Relaxed structures: β-In0.25Ga1.75O3/β-Al0.5In0.5GaO3 on β-Ga2O3(001)

Each layer is strained to the substrate's lattice, and an alloy is one ordered cell. In a superlattice, the layers' middles were held while the interfaces relaxed.

A superlattice of the two layers (Al5Ga28In7O60), relaxed in r2SCAN:
100
Lattice="12.254 0 0 0 3.039 0 5.5842 0 28.9701" pbc="T T T"
O 8.055 1.52 0.532
O 1.791 0 0.677
Ga 4.613 1.52 1.053
Ga 10.907 0 1.241
O 5.565 0 1.461
O 11.898 1.52 1.467
Al 1.439 1.52 1.792
In 7.659 0 1.894
O 3.284 1.52 2.347
O 9.7 0 2.671
O 1.227 0 3.15
O 7.66 1.52 3.447
In 3.273 0 3.885
Al 9.509 1.52 4.067
O 11.322 1.52 4.342
O 5.334 0 4.364
Ga 12.309 0 4.633
Ga 6.308 1.52 4.7
O 9.196 0 5.178
O 2.761 1.52 5.222
O 6.855 1.52 6.414
O 12.674 0 6.458
Ga 3.308 1.52 6.935
Ga 9.561 0 7.002
O 4.287 0 7.282
O 10.543 1.52 7.275
Al 12.342 1.52 7.57
In 6.366 0 7.75
O 1.949 1.52 8.172
O 8.401 0 8.499
O 12.15 0 8.955
O 6.348 1.52 9.282
In 1.931 0 9.704
Al 8.208 1.52 9.883
O 4.009 0 10.172
O 10.007 1.52 10.179
Ga 11.001 0 10.466
Ga 4.983 1.52 10.519
O 7.895 0 11.003
O 13.658 1.52 11.041
O 5.548 1.52 12.222
O 11.384 0 12.302
Ga 8.269 0 12.821
Ga 14.18 1.52 12.781
O 2.933 0 13.027
O 9.256 1.52 13.139
Al 11.074 1.52 13.43
In 4.996 0 13.539
O 12.894 1.52 14.111
O 7.055 0 14.277
O 10.927 0 14.816
O 4.878 1.52 15.056
Ga 12.781 0 15.518
Ga 6.861 1.52 15.69
O 14.706 0 15.855
O 8.753 1.52 16.03
Ga 3.435 1.52 16.218
Ga 9.739 0 16.276
O 12.433 1.52 16.699
O 6.511 0 16.849
O 4.067 1.52 17.911
O 10.198 0 18.079
Ga 12.843 1.52 18.497
Ga 6.931 0 18.638
O 13.837 0 18.799
O 7.915 1.52 18.918
In 15.899 0 19.268
Ga 9.786 1.52 19.263
O 11.655 1.52 19.941
O 5.693 0 20.047
O 9.623 0 20.664
O 15.807 1.52 20.805
Ga 11.503 0 21.329
Ga 5.496 1.52 21.467
O 13.412 0 21.666
O 7.399 1.52 21.786
Ga 14.392 1.52 21.998
Ga 8.381 0 22.067
O 11.122 1.52 22.489
O 5.163 0 22.622
O 15.014 1.52 23.695
O 8.847 0 23.856
Ga 11.501 1.52 24.283
Ga 5.579 0 24.415
O 12.484 0 24.583
O 6.567 1.52 24.684
In 14.552 0 25.041
Ga 8.432 1.52 25.034
O 10.305 1.52 25.712
O 16.59 0 25.816
O 8.273 0 26.446
O 14.45 1.52 26.586
Ga 10.156 0 27.083
Ga 16.39 1.52 27.252
O 12.06 0 27.468
O 6.038 1.52 27.525
Ga 7.007 0 27.843
Ga 13.048 1.52 27.79
O 9.788 1.52 28.255
O 16.054 0 28.41
